Relaxed surfaces of ScZr11N16 (Pm)

Miller indices refer to the conventional cell with roughly a = 9.7 Å, b = 3.3 Å, c = 10.8 Å, beta = 90.3°. A slab's termination, or an adsorbate's site, needn't be the most stable one. Unless it was free, the lattice is the bulk crystal's, which may come from another functional.

A (10-1) slab (64 N, 4 Sc and 44 Zr atoms), relaxed in r2SCAN with the first 56 atoms held:
112
Lattice="6.5656 0 0 0 14.529 0 0 0 29.9064" pbc="T T F"
N 0 13.896 6.212
N 3.283 13.896 6.212
Sc 0 1.358 6.891
Sc 3.283 1.358 6.891
Zr 1.641 13.187 7.191
Zr 4.924 13.187 7.191
N 0 3.323 7.581
N 3.283 3.323 7.581
N 1.641 10.911 7.622
N 4.924 10.911 7.622
N 1.641 0.88 8.139
N 4.924 0.88 8.139
Zr 0 9.736 8.091
Zr 3.283 9.736 8.091
N 1.641 8.008 8.392
N 4.924 8.008 8.392
Zr 0 6.513 8.838
Zr 3.283 6.513 8.838
Zr 1.641 3.275 8.853
Zr 4.924 3.275 8.853
N 0 12.887 9.032
N 3.283 12.887 9.032
N 1.641 5.295 9.567
N 4.924 5.295 9.567
Zr 0 0.374 9.842
Zr 3.283 0.374 9.842
Zr 1.641 11.788 9.93
Zr 4.924 11.788 9.93
N 0 10.166 10.211
N 3.283 10.166 10.211
N 0 2.611 10.524
N 3.283 2.611 10.524
Zr 1.641 8.536 10.768
Zr 4.924 8.536 10.768
N 0 7.232 10.884
N 3.283 7.232 10.884
N 1.641 0.05 11.014
N 4.924 0.05 11.014
Zr 0 5.152 11.52
Zr 3.283 5.152 11.52
N 1.641 11.885 11.993
N 4.924 11.885 11.993
Zr 1.641 2.15 12.086
Zr 4.924 2.15 12.086
N 1.641 4.194 12.419
N 4.924 4.194 12.419
N 1.641 9.122 12.786
N 4.924 9.122 12.786
Zr 0 10.85 12.862
Zr 3.283 10.85 12.862
Zr 1.641 13.779 13.049
Zr 4.924 13.779 13.049
N 0 1.078 13.123
N 3.283 1.078 13.123
N 0 5.992 13.517
N 3.283 5.992 13.517
N 0 12.798 13.895
N 3.283 12.801 13.896
Sc 0.001 8.03 14.036
Sc 3.283 8.027 14.039
Zr 1.639 5.083 14.43
Zr 4.926 5.083 14.43
N 0 10.139 14.916
N 3.283 10.143 14.917
N 1.635 2.964 14.969
N 4.93 2.964 14.969
Zr 3.282 1.683 15.225
Zr 6.565 1.687 15.226
N 1.642 7.56 15.591
N 4.924 7.56 15.591
N 1.635 0.023 15.754
N 4.932 0.023 15.754
Zr 0 12.974 15.978
Zr 3.283 12.962 15.98
N 0 4.929 16.186
N 3.282 4.925 16.187
Zr 1.642 9.801 16.2
Zr 4.925 9.801 16.2
N 1.64 11.836 16.922
N 4.927 11.836 16.922
Zr -0.001 6.788 17.112
Zr 3.282 6.792 17.123
Zr 1.655 3.811 17.197
Zr 4.909 3.811 17.198
N 3.282 2.138 17.314
N -0.001 2.21 17.412
N 0 9.298 17.823
N 3.283 9.319 17.818
Zr 1.659 0.61 18.052
Zr 4.91 0.61 18.053
N 1.645 6.016 18.248
N 4.921 6.016 18.249
N 0 13.836 18.315
N 3.283 13.819 18.301
Zr 0 11.697 18.708
Zr 3.283 11.68 18.705
N 4.751 3.349 19.32
N 1.814 3.351 19.32
Zr 1.642 8.952 19.408
Zr 4.924 8.953 19.408
N 1.64 10.964 19.752
N 4.926 10.964 19.752
N 1.726 1.918 19.911
N 4.839 1.917 19.912
N 0 7.719 20.226
N 3.283 7.754 20.192
Zr 0 3.095 20.297
Zr 1.637 6.054 20.363
Zr 4.929 6.055 20.363
Zr 3.283 3.132 20.741
N 0 4.931 21.106
N 3.283 5.085 21.239

A (201) slab (32 N, 2 Sc and 22 Zr atoms), relaxed in r2SCAN with the first 17 atoms held:
56
Lattice="3.2828 0 0 0 23.8006 0 0 0 24.4277" pbc="T T F"
Zr 1.641 18.089 10.493
Zr 1.641 15.013 10.563
Zr 0 0.031 11.601
Zr 0 20.772 11.567
Zr 1.641 3.079 11.923
N 1.641 11.328 11.859
N 0 14.106 11.936
N 1.641 5.264 12.007
N 1.641 19.563 12.084
Zr 0 6.597 12.213
N 1.641 8.24 12.196
N 1.641 16.699 12.234
N 1.641 22.475 12.205
Sc 0 9.877 12.419
N 0 1.912 12.492
Zr 1.641 12.941 13.205
Zr 0 15.977 13.349
N 0 0.469 7.884
N 1.641 3.615 8.206
Zr 0 2.412 8.73
Zr 1.641 23.353 8.852
Zr 1.641 5.058 9.637
N 1.641 13.115 9.611
N 0 6.747 9.974
N 0 9.769 9.966
N 0 16.309 9.988
N 0 19.266 10.043
N 0 22.337 9.953
Zr 1.641 8.513 10.064
N 1.641 1.097 10.288
Zr 0 12.082 10.313
N 0 3.805 10.424
Zr 1.641 18.861 13.996
N 1.641 3.256 14.289
Zr 1.641 22.22 14.278
Zr 1.641 5.173 14.352
N 0 9.468 14.411
N 0 12.321 14.365
N 0 20.539 14.37
N 0 23.508 14.446
N 0 6.45 14.573
N 0 17.634 14.627
Zr 0 1.807 14.725
N 1.641 14.985 14.701
Zr 1.641 8.426 15.005
N 1.641 1.171 16.143
Zr 0 10.941 16.073
Zr 0 13.958 16.069
Zr 1.641 16.805 16.296
N 1.641 9.666 16.54
Zr 0 20.295 16.466
N 1.641 12.631 16.619
N 1.641 19.008 16.565
N 1.641 21.996 16.616
Sc 0 23.527 16.666
N 0 15.839 17.039

A (201) slab (32 N, 2 Sc and 22 Zr atoms), relaxed in r2SCAN with the first 28 atoms held:
56
Lattice="3.2828 0 0 0 23.8006 0 0 0 24.4277" pbc="T T F"
N 0 0.469 6.634
N 1.641 3.615 6.956
Zr 0 2.412 7.48
Zr 1.641 23.353 7.602
Zr 1.641 5.058 8.387
N 1.641 13.115 8.361
N 0 6.747 8.724
N 0 9.769 8.716
N 0 16.309 8.738
N 0 22.337 8.703
Zr 1.641 8.513 8.814
N 0 19.266 8.793
N 1.641 1.097 9.038
Zr 0 12.082 9.063
N 0 3.805 9.174
Zr 1.641 18.089 9.243
Zr 1.641 15.013 9.313
Zr 0 20.772 10.317
Zr 0 0.031 10.351
N 1.641 11.328 10.609
Zr 1.641 3.079 10.673
N 0 14.106 10.686
N 1.641 5.264 10.757
N 1.641 19.563 10.834
N 1.641 8.24 10.946
Zr 0 6.597 10.963
N 1.641 16.699 10.984
N 1.641 22.475 10.955
Sc 0 10.012 11.146
N 0 1.931 11.37
Zr 1.641 12.934 12.011
Zr 0 15.892 12.046
Zr 1.641 18.794 12.722
Zr 1.641 22.185 13.039
N 1.641 3.258 13.139
Zr 1.641 5.17 13.108
N 0 9.475 13.127
N 0 12.258 13.097
N 0 20.501 13.11
N 0 23.475 13.246
N 0 6.455 13.303
N 1.641 14.909 13.409
N 0 17.57 13.354
Zr 0 1.8 13.544
Zr 1.641 8.415 13.677
Zr 0 10.877 14.824
Zr 0 13.901 14.825
N 1.641 1.119 14.948
Zr 1.641 16.756 15.013
Zr 0 20.233 15.197
N 1.641 9.613 15.262
N 1.641 18.945 15.291
N 1.641 12.593 15.364
N 1.641 21.931 15.368
Sc 0 23.461 15.438
N 0 15.788 15.76

A (201) slab (32 N, 2 Sc and 22 Zr atoms), relaxed in r2SCAN with the first 32 atoms held:
56
Lattice="3.2828 0 0 0 23.8006 0 0 0 24.4277" pbc="T T F"
N 0 15.839 6.139
Sc 0 23.527 6.511
N 1.641 9.666 6.637
N 1.641 12.631 6.559
N 1.641 19.008 6.613
N 1.641 21.996 6.561
Zr 0 20.295 6.711
Zr 1.641 16.805 6.882
N 1.641 1.171 7.035
Zr 0 10.941 7.105
Zr 0 13.958 7.108
Zr 1.641 8.426 8.173
Zr 0 1.807 8.453
N 1.641 14.985 8.477
N 0 6.45 8.605
N 0 17.634 8.55
N 0 23.508 8.732
Zr 1.641 5.173 8.826
N 0 9.468 8.767
N 0 12.321 8.813
N 0 20.539 8.808
N 1.641 3.256 8.888
Zr 1.641 22.22 8.899
Zr 1.641 18.861 9.181
Zr 0 15.977 9.828
Zr 1.641 12.941 9.973
N 0 1.912 10.686
Sc 0 9.877 10.759
N 1.641 16.699 10.943
Zr 0 6.597 10.965
N 1.641 8.24 10.982
N 1.641 22.475 10.972
N 1.641 5.274 10.849
N 1.641 11.269 11.238
N 0 13.985 11.242
N 1.641 19.56 11.154
Zr 1.641 2.967 11.255
Zr 0 23.78 11.593
Zr 0 20.677 11.918
N 0 3.877 12.684
Zr 1.641 14.933 12.674
Zr 1.641 18.022 12.739
Zr 0 12.029 12.837
N 1.641 1.156 12.909
Zr 1.641 8.513 13.097
N 0 6.757 13.178
N 0 9.773 13.195
N 0 16.212 13.212
N 0 19.158 13.286
N 0 22.384 13.306
Zr 1.641 5.076 13.484
N 1.641 13.038 13.575
Zr 0 2.465 14.417
Zr 1.641 23.444 14.382
N 1.641 3.676 14.93
N 0 0.573 15.326

A (201) slab with F added as an adsorbate (1 F, 64 N, 4 Sc and 44 Zr atoms), relaxed in r2SCAN with the first 56 atoms held:
113
Lattice="6.5656 0 0 0 23.8006 0 0 0 24.4277" pbc="T T F"
N 0 0.469 6.634
N 3.283 0.469 6.634
N 1.641 3.615 6.956
N 4.924 3.615 6.956
Zr 0 2.412 7.48
Zr 3.283 2.412 7.48
Zr 1.641 23.353 7.602
Zr 4.924 23.353 7.602
Zr 1.641 5.058 8.387
Zr 4.924 5.058 8.387
N 1.641 13.115 8.361
N 4.924 13.115 8.361
N 0 6.747 8.724
N 3.283 6.747 8.724
N 0 9.769 8.716
N 3.283 9.769 8.716
N 0 16.309 8.738
N 3.283 16.309 8.738
N 0 22.337 8.703
N 3.283 22.337 8.703
Zr 1.641 8.513 8.814
Zr 4.924 8.513 8.814
N 0 19.266 8.793
N 3.283 19.266 8.793
N 1.641 1.097 9.038
N 4.924 1.097 9.038
Zr 0 12.082 9.063
Zr 3.283 12.082 9.063
N 0 3.805 9.174
N 3.283 3.805 9.174
Zr 1.641 18.089 9.243
Zr 4.924 18.089 9.243
Zr 1.641 15.013 9.313
Zr 4.924 15.013 9.313
Zr 0 20.772 10.317
Zr 3.283 20.772 10.317
Zr 0 0.031 10.351
Zr 3.283 0.031 10.351
N 1.641 11.328 10.609
N 4.924 11.328 10.609
Zr 1.641 3.079 10.673
Zr 4.924 3.079 10.673
N 0 14.106 10.686
N 3.283 14.106 10.686
N 1.641 5.264 10.757
N 4.924 5.264 10.757
N 1.641 19.563 10.834
N 4.924 19.563 10.834
N 1.641 8.24 10.946
N 4.924 8.24 10.946
Zr 0 6.597 10.963
Zr 3.283 6.597 10.963
N 1.641 16.699 10.984
N 4.924 16.699 10.984
N 1.641 22.475 10.955
N 4.924 22.475 10.955
Sc 0 9.987 11.104
Sc 3.283 9.985 11.111
N 3.283 1.89 11.331
N 0 1.902 11.353
Zr 1.642 12.933 12.002
Zr 4.924 12.933 12.002
Zr 0 15.901 12.052
Zr 3.283 15.899 12.054
Zr 1.642 18.816 12.734
Zr 4.924 18.816 12.734
N 1.671 3.278 12.988
N 4.894 3.278 12.988
Zr 1.64 22.209 13.039
Zr 4.926 22.209 13.039
N 0 6.633 13.142
N 3.283 9.502 13.095
N 0 9.558 13.096
N 0 12.329 13.124
N 3.283 12.301 13.118
N 0 20.526 13.11
N 3.283 20.525 13.111
N 0 23.513 13.244
N 3.283 23.494 13.235
Zr 1.567 5.17 13.354
Zr 4.999 5.17 13.354
N 3.283 6.408 13.361
N 1.643 14.937 13.416
N 4.923 14.937 13.416
N 0 17.588 13.351
N 3.283 17.588 13.352
Zr 3.283 1.842 13.452
Zr 0 1.869 13.496
Zr 1.625 8.44 13.593
Zr 4.94 8.44 13.593
F 0 4.671 14.821
Zr 0 10.874 14.818
Zr 3.283 10.86 14.815
Zr 0 13.918 14.823
Zr 3.283 13.913 14.827
N 1.642 1.154 14.899
N 4.923 1.154 14.899
Zr 1.642 16.774 15.016
Zr 4.923 16.774 15.016
N 1.638 9.619 15.223
N 4.928 9.619 15.223
Zr 0 20.269 15.2
Zr 3.283 20.272 15.2
N 1.642 18.976 15.282
N 4.924 18.976 15.282
N 1.641 12.612 15.372
N 4.924 12.612 15.372
N 1.641 21.967 15.361
N 4.925 21.967 15.361
Sc 0 23.513 15.413
Sc 3.283 23.52 15.408
N 0 15.813 15.763
N 3.283 15.808 15.764

A (201) slab with F added as an adsorbate (1 F, 64 N, 4 Sc and 44 Zr atoms), relaxed in r2SCAN with the first 56 atoms held:
113
Lattice="6.5656 0 0 0 23.8006 0 0 0 24.4277" pbc="T T F"
N 0 0.469 6.634
N 3.283 0.469 6.634
N 1.641 3.615 6.956
N 4.924 3.615 6.956
Zr 0 2.412 7.48
Zr 3.283 2.412 7.48
Zr 1.641 23.353 7.602
Zr 4.924 23.353 7.602
Zr 1.641 5.058 8.387
Zr 4.924 5.058 8.387
N 1.641 13.115 8.361
N 4.924 13.115 8.361
N 0 6.747 8.724
N 3.283 6.747 8.724
N 0 9.769 8.716
N 3.283 9.769 8.716
N 0 16.309 8.738
N 3.283 16.309 8.738
N 0 22.337 8.703
N 3.283 22.337 8.703
Zr 1.641 8.513 8.814
Zr 4.924 8.513 8.814
N 0 19.266 8.793
N 3.283 19.266 8.793
N 1.641 1.097 9.038
N 4.924 1.097 9.038
Zr 0 12.082 9.063
Zr 3.283 12.082 9.063
N 0 3.805 9.174
N 3.283 3.805 9.174
Zr 1.641 18.089 9.243
Zr 4.924 18.089 9.243
Zr 1.641 15.013 9.313
Zr 4.924 15.013 9.313
Zr 0 20.772 10.317
Zr 3.283 20.772 10.317
Zr 0 0.031 10.351
Zr 3.283 0.031 10.351
N 1.641 11.328 10.609
N 4.924 11.328 10.609
Zr 1.641 3.079 10.673
Zr 4.924 3.079 10.673
N 0 14.106 10.686
N 3.283 14.106 10.686
N 1.641 5.264 10.757
N 4.924 5.264 10.757
N 1.641 19.563 10.834
N 4.924 19.563 10.834
N 1.641 8.24 10.946
N 4.924 8.24 10.946
Zr 0 6.597 10.963
Zr 3.283 6.597 10.963
N 1.641 16.699 10.984
N 4.924 16.699 10.984
N 1.641 22.475 10.955
N 4.924 22.475 10.955
Sc 0.001 9.986 11.128
Sc 3.281 9.986 11.128
N 0.014 1.91 11.362
N 3.271 1.91 11.362
Zr 1.641 12.929 12.002
Zr 4.924 12.929 12.002
Zr 0 15.896 12.051
Zr 3.283 15.896 12.051
Zr 1.641 18.809 12.731
Zr 4.924 18.809 12.731
Zr 1.641 22.204 13.041
Zr 4.924 22.205 13.044
N 1.644 3.265 13.135
N 4.927 3.305 13.055
Zr 1.643 5.194 13.08
N 0.002 9.496 13.117
N 3.28 9.495 13.117
N 0 12.295 13.113
N 3.283 12.295 13.113
N 0 20.519 13.11
N 3.282 20.519 13.11
N 0 23.496 13.246
N 3.282 23.496 13.246
N 0.016 6.482 13.28
N 3.27 6.482 13.28
N 1.641 14.929 13.411
N 4.924 14.929 13.412
N -0.001 17.582 13.351
N 3.282 17.582 13.351
Zr 3.294 1.849 13.5
Zr 6.557 1.849 13.5
Zr 4.926 5.182 13.644
Zr 4.924 8.424 13.645
Zr 1.641 8.414 13.658
Zr 0 10.869 14.821
Zr 3.28 10.868 14.821
Zr -0.001 13.911 14.823
Zr 3.283 13.911 14.823
N 1.641 1.111 14.93
N 4.924 1.115 14.915
Zr 1.642 16.767 15.013
Zr 4.925 16.767 15.013
N 4.923 9.63 15.242
Zr 3.281 20.257 15.199
Zr 6.564 20.257 15.199
N 1.64 9.626 15.25
N 1.64 18.961 15.28
N 4.923 18.961 15.281
N 1.641 12.61 15.366
N 4.924 12.611 15.367
N 1.64 21.943 15.366
N 4.923 21.944 15.366
Sc 0.003 23.495 15.426
Sc 3.276 23.495 15.427
F 4.929 5.138 15.578
N 0 15.802 15.761
N 3.283 15.802 15.761
